Relaxed surfaces of ZnCd4Te5 (I-4)

Miller indices refer to the conventional cell with roughly a = 10.2 Å, c = 6.4 Å. A slab's termination, or an adsorbate's site, needn't be the most stable one. Unless it was free, the lattice is the bulk crystal's, which may come from another functional.

A (121) slab (12 Cd, 15 Te and 3 Zn atoms), relaxed in r2SCAN+rVV10 with the first 10 atoms held:
30
Lattice="7.8674 0 0 -3.9185 11.3643 0 0 0 24.7944" pbc="T T F"
Te 1.375 5.001 10.9
Cd -1.282 4.063 10.974
Te 6.615 1.277 11.413
Cd 3.914 0.488 11.673
Te 0.015 9.097 12.252
Cd -2.64 8.185 12.466
Te 5.121 5.414 12.978
Zn 2.633 4.553 13.18
Te 2.653 1.967 13.717
Cd 0.039 0.922 13.894
Te 6.75 0.634 7.029
Te 0.151 7.998 7.578
Cd 0.612 10.72 7.809
Te 5.512 4.457 8.388
Cd -2.258 7.203 8.663
Zn 7.78 0.123 9.253
Te 2.516 0.81 9.254
Cd 3.128 3.51 9.292
Cd 1.351 7.737 10.063
Te 3.933 8.88 10.089
Cd 1.276 8.691 14.694
Te 4.032 9.506 14.678
Te 1.165 5.822 14.987
Cd -1.541 4.708 15.442
Cd 4.358 0.958 15.649
Te 6.777 2.11 16.242
Zn -2.056 8.736 16.375
Cd 3.245 6.162 16.571
Te 0.129 9.901 16.969
Te 5.619 6.465 17.659
